Relaxed crystal structures

LaNi5P3 (Cmcm), relaxed in r2SCAN+rVV10:
{"group": "Cmcm", "cell": {"a": 3.604, "b": 11.597, "c": 11.414}, "sites": [["La", "4c", 0, 0.1633, 0.25], ["Ni", "4a", 0, 0, 0], ["Ni", "8f", 0, 0.1981, 0.5682], ["Ni", "8f", 0, 0.4501, 0.1453], ["P", "4c", 0, 0.8845, 0.25], ["P", "8f", 0, 0.3815, 0.5376]]}

MnNi2P (Cmcm), relaxed in r2SCAN+rVV10:
{"group": "Cmcm", "cell": {"a": 3.546, "b": 14.887, "c": 3.531}, "sites": [["Mn", "4c", 0, 0.1919, 0.25], ["P", "4c", 0, 0.3485, 0.25], ["Ni", "4c", 0, 0.5601, 0.25], ["Ni", "4c", 0, 0.9391, 0.25]]}
